Relaxed crystal structures

Be4SiO6 (C222), relaxed in r2SCAN:
{"group": "C222", "cell": {"a": 3.85, "b": 11.6, "c": 3.855}, "sites": [["Si", "2a", 0, 0, 0], ["Be", "4g", 0, 0.3308, 0], ["Be", "4h", 0, 0.1685, 0.5], ["O", "8l", 0.2336, 0.089, 0.2324], ["O", "4k", 0.25, 0.25, 0.743]]}

Be2SiO4 (Pmn21), relaxed in r2SCAN:
{"group": "Pmn2_1", "cell": {"a": 5.638, "b": 4.793, "c": 4.526}, "sites": [["Si", "2a", 0, 0.8277, 0], ["Be", "4b", 0.2506, 0.3414, 0.0015], ["O", "4b", 0.2236, 0.6555, 0.8618], ["O", "2a", 0, 0.1589, 0.926], ["O", "2a", 0, 0.7789, 0.3579]]}
